Relaxed point defects in RbCdAs (P4/nmm)

Each is one defect in a periodic cell, named by the atoms that it adds and removes. Nearby atoms may have rearranged, and its site needn't be the most stable one. Unless it was free, the lattice is the bulk crystal's, which may come from another functional.

One Cd vacancy (As20Cd19Rb20), relaxed in r2SCAN:
59
Lattice="4.6351 9.2703 -8.2654 4.6351 9.2703 8.2654 9.2703 -4.6351 8.2654" pbc="T T T"
Rb 5.916 10.428 -5.498
Rb 8.086 8.097 -2.895
Rb 8.137 12.761 -2.895
As 5.76 5.789 -1.582
As 10.35 5.789 -1.582
As 5.798 10.442 -1.597
As 10.425 10.416 -1.597
Cd 5.66 3.347 0.002
Cd 10.429 3.476 0.029
Cd 3.465 5.845 0.03
Cd 8.041 5.757 0.006
Cd 12.696 5.782 -0.03
Cd 5.777 8.127 -0.01
Cd 10.414 8.094 0.01
Cd 8.111 10.429 0
Cd 10.446 12.731 -0.01
Cd 8.182 15.102 0.006
As 8.097 3.468 1.596
As 12.761 3.485 1.596
As 3.476 3.635 1.615
As 8.098 8.116 1.597
As 12.751 8.078 1.582
As 8.125 12.742 1.597
Rb 5.672 1.16 2.767
Rb 10.448 1.153 2.903
Rb 5.802 5.829 2.898
Rb 10.41 5.799 2.903
Rb 10.444 10.404 2.895
Rb 5.779 10.454 2.895
Rb 10.421 15.029 2.898
Rb 8.076 -1.151 5.367
Rb 8.106 3.457 5.362
Rb 12.752 3.495 5.362
Rb 12.782 8.104 5.367
Rb 12.75 12.753 5.378
Rb 8.113 8.233 5.498
Rb 8.11 12.625 5.498
As 10.437 1.144 6.67
As 5.827 5.799 6.683
As 10.421 5.809 6.67
As 5.635 10.429 6.65
As 10.588 10.429 6.65
As 15.143 10.434 6.684
Cd 10.429 3.476 8.236
Cd 12.797 10.441 8.235
Cd 10.558 -1.293 8.263
Cd 8.149 1.089 8.259
Cd 8.123 5.743 8.296
Cd 12.709 5.864 8.259
Cd 15.08 8.128 8.275
Cd 5.928 8.241 8.267
Cd 10.3 8.246 8.263
As 8.117 3.397 9.847
As 12.742 3.555 9.847
As 12.742 8.145 9.848
As 8.112 7.953 9.881
Rb 10.423 1.163 11.153
Rb 10.436 5.79 11.153
Rb 12.743 3.47 13.643
